Relaxed surfaces of Hf3OC2 (P-3m1)

Miller indices refer to the conventional cell with roughly a = 3.2 Å, c = 8.0 Å. A slab's termination, or an adsorbate's site, needn't be the most stable one. Unless it was free, the lattice is the bulk crystal's, which may come from another functional.

A (0001) slab (8 C, 12 Hf and 4 O atoms), relaxed in r2SCAN:
24
Lattice="3.2772 0 0 0 5.6763 0 0 0 30.9681" pbc="T T F"
O 0 0.064 7.827
Hf 1.639 4.785 8.812
Hf 0 1.824 8.913
C 1.639 0.945 10.119
C 0 3.793 10.099
Hf 1.639 2.861 11.469
Hf 0 5.656 11.501
C 0 1.893 12.887
C 1.639 4.729 12.885
Hf 1.639 0.943 14.025
Hf 0 3.785 14.024
O 0 0.009 15.489
O 1.639 2.829 15.479
Hf 0 1.895 16.943
Hf 1.639 4.729 16.945
C 1.639 0.945 18.081
C 0 3.786 18.083
Hf 1.639 2.859 19.467
Hf 0 5.654 19.499
C 0 1.893 20.85
C 1.639 4.721 20.869
Hf 1.639 1.014 22.056
Hf 0 3.729 22.156
O 1.639 2.774 23.142

A (0001) slab (4 C, 6 Hf and 2 O atoms), relaxed in r2SCAN with the first 4 atoms held:
12
Lattice="3.2772 0 0 -1.6386 2.8382 0 0 0 29.4909" pbc="T T F"
C 0 1.892 12.892
Hf 1.639 0.946 14.007
O 0 0 15.484
Hf 0 1.892 16.961
O 0 0 7.832
Hf 0 1.892 8.756
C 1.639 0.946 10.126
Hf 0 0 11.446
C 1.639 0.946 18.085
Hf 0 0 19.484
C 0 1.892 20.882
Hf 1.639 0.946 22.024

A (0001) slab (12 C, 18 Hf and 6 O atoms), relaxed in r2SCAN with the first 15 atoms held:
36
Lattice="5.6763 0 0 2.8382 4.9158 0 0 0 30.9681" pbc="T T F"
C 1.892 0 12.892
C 4.73 1.639 12.892
C 1.892 3.277 12.892
Hf 3.784 0 14.007
Hf 0.946 1.639 14.007
Hf 3.784 3.277 14.007
O 0 0 15.484
O 2.838 1.639 15.484
O 5.676 3.277 15.484
Hf 1.892 0 16.961
Hf 4.73 1.639 16.961
Hf 1.892 3.277 16.961
C 3.784 0 18.076
C 0.946 1.639 18.076
C 3.784 3.277 18.076
O 0 0 7.811
O 2.838 1.639 7.811
Hf 1.819 0.126 8.854
Hf 4.657 1.512 8.854
Hf 2.038 3.277 8.854
C 3.784 0 10.099
C 0.946 1.639 10.099
C 3.785 3.277 10.099
Hf 0 0 11.504
Hf 2.838 1.639 11.504
Hf 5.676 3.277 11.456
Hf 0 0 19.497
Hf 2.838 1.639 19.497
Hf 5.676 3.277 19.458
C 4.74 1.655 20.876
C 7.549 3.277 20.876
C 4.74 4.899 20.876
Hf 6.572 1.725 22.083
Hf 3.884 3.277 22.083
Hf 6.572 4.829 22.083
O 5.676 3.277 23.162
